Relaxed point defects in SbAg3Se4 (I-42m)

Each is one defect in a periodic cell, named by the atoms that it adds and removes. Nearby atoms may have rearranged, and its site needn't be the most stable one. Unless it was free, the lattice is the bulk crystal's, which may come from another functional.

One Ag vacancy (Ag17Sb6Se24), relaxed in r2SCAN+rVV10:
47
Lattice="3.0203 -9.0609 -5.9475 3.0203 9.0609 -5.9475 12.0813 24.1625 0" pbc="T T T"
Se 10.621 10.581 -10.492
Se 16.641 22.659 -10.42
Se 7.218 1.531 -10.21
Ag 9.001 12.034 -9.027
Ag 15.174 18.068 -8.883
Ag 12.062 15.126 -8.846
Ag 8.814 6.087 -8.738
Ag 15.361 24.106 -8.617
Se 4.578 1.938 -7.656
Se 7.503 4.15 -7.647
Se 4.412 7.541 -7.457
Se 10.508 7.655 -7.486
Se 4.524 -4.48 -7.366
Se 10.424 13.623 -7.436
Se 13.64 22.532 -7.435
Se 7.56 10.574 -7.348
Se 13.649 16.567 -7.337
Se 10.62 19.609 -7.306
Ag 5.902 0.158 -6.217
Ag 6.162 5.906 -6.174
Sb 9.047 9.052 -5.955
Ag 12.071 24.173 -6.012
Sb 15.095 27.219 -6.014
Sb 3.029 -3.031 -5.893
Sb 3.053 9.036 -5.896
Ag 11.969 12.101 -5.921
Sb 9.034 15.13 -5.915
Ag 5.916 11.959 -5.728
Ag 12.226 18.198 -5.659
Se 4.538 -1.462 -4.573
Se 4.459 4.537 -4.532
Se 7.565 7.547 -4.544
Se 10.48 22.626 -4.501
Se 13.69 25.698 -4.521
Se 10.494 10.466 -4.42
Se 7.484 13.751 -4.433
Se 10.644 16.396 -4.4
Se 13.983 19.6 -4.234
Ag 12.069 20.993 -3.19
Ag 6.118 9.251 -3.142
Ag 9.193 18.113 -3.103
Ag 8.919 12.09 -3.047
Ag 3.043 -0.049 -2.912
Ag 3.073 6.103 -2.891
Se 4.688 7.614 -1.497
Se 10.558 19.647 -1.468
Sb 6.033 12.076 -0.06
